Relaxed surfaces of PbBi2S4 (R-3m)

Miller indices refer to the conventional cell with roughly a = 4.0 Å, c = 37.6 Å. A slab's termination, or an adsorbate's site, needn't be the most stable one. Unless it was free, the lattice is the bulk crystal's, which may come from another functional.

A (0001) slab (2 Bi, 1 Pb and 4 S atoms), relaxed in r2SCAN+rVV10:
7
Lattice="4.0618 0 0 -2.0309 3.5176 0 0 0 24.5167" pbc="T T F"
S 0 0 7.241
Bi 0 2.345 8.624
S 2.031 1.173 10.489
Pb 0 0 12.258
S 0 2.345 14.027
Bi 2.031 1.173 15.893
S 0 0 17.276
